Relaxed structures: InAs/Al0.5Ga0.5As0.25Sb0.75 on InP(001)

Each layer is strained to the substrate's lattice, and an alloy is one quasirandom cell.

A superlattice of the two layers (Al10As29Ga14In24Sb19), relaxed in r2SCAN:
96
Lattice="8.3226 0 0 0 8.3226 0 0 0 37.3377" pbc="T T T"
In 8.315 0.005 0.82
In 4.163 0.071 0.774
In 4.165 4.089 0.771
In 8.313 4.154 0.814
As 2.09 0.017 2.365
As 6.226 0.015 2.373
As 2.09 4.143 2.361
As 6.226 4.146 2.372
In 2.093 6.241 3.925
In 6.223 6.242 3.933
In 2.075 2.081 3.959
In 6.242 2.081 3.964
As 4.158 2.08 5.529
As 8.321 2.08 5.532
As 4.156 6.241 5.521
As 8.322 6.241 5.494
In 4.159 4.162 7.097
In 8.321 4.169 7.09
In 4.159 8.32 7.097
In 8.321 8.313 7.09
As 2.077 4.163 8.666
As 6.241 4.163 8.667
As 2.077 8.319 8.667
As 6.241 8.319 8.667
In 2.079 2.08 10.239
In 6.24 2.08 10.24
In 2.079 6.241 10.241
In 6.24 6.241 10.242
As 4.159 2.08 11.817
As 8.322 2.081 11.812
As 4.158 6.24 11.815
As 8.322 6.24 11.812
In 0 4.161 13.386
In 4.157 4.163 13.392
In 0 8.321 13.382
In 4.158 8.319 13.391
As 2.076 4.165 14.968
As 6.243 4.165 14.958
As 2.074 8.317 14.963
As 6.245 8.318 14.956
In 2.076 2.077 16.53
In 6.246 2.08 16.52
In 2.062 6.243 16.548
In 6.26 6.241 16.535
As 4.167 2.072 18.106
As 8.316 2.079 18.114
As 4.168 6.249 18.107
As 8.315 6.24 18.165
Ga 4.162 4.163 19.441
Al 8.31 0.023 19.481
Ga 8.318 4.134 19.496
Ga 4.175 8.319 19.477
Sb 2.093 0.032 21.044
Sb 2.1 4.136 21.031
Sb 6.219 4.138 21.045
Sb 6.23 0.023 21.102
Ga 2.075 6.241 22.548
Ga 6.248 6.213 22.603
Al 2.183 2.087 22.676
Ga 6.15 2.11 22.695
Sb 4.139 6.229 24.121
Sb 0.009 2.107 24.181
As 4.149 2.121 24.153
Sb 0.025 6.211 24.164
Al 4.16 0.109 25.563
Ga 4.097 4.097 25.654
Al 0 8.317 25.723
Al 0.126 4.16 25.819
Sb 2.14 0.009 27.229
Sb 6.182 0.01 27.234
As 2.166 4.143 27.217
Sb 6.202 4.149 27.22
Al 2.198 2.184 28.717
Al 2.206 6.13 28.697
Al 6.123 2.089 28.828
Ga 6.123 6.23 28.789
Sb 0.026 2.112 30.221
As 4.13 2.1 30.241
Sb 0.015 6.214 30.225
As 4.138 6.219 30.226
Ga 4.158 4.167 31.635
Ga 4.132 8.313 31.603
Al 0.018 0.016 31.778
Ga 8.318 4.15 31.825
Sb 2.138 0.028 33.299
Sb 6.176 0.025 33.258
Sb 2.136 4.137 33.297
Sb 6.18 4.14 33.298
Ga 2.102 6.241 34.816
Ga 6.21 6.252 34.81
Al 2.224 2.083 34.945
Ga 6.104 2.074 34.911
Sb 8.308 2.077 36.341
Sb 8.315 6.244 36.344
As 4.169 2.078 36.422
Sb 4.159 6.244 36.391
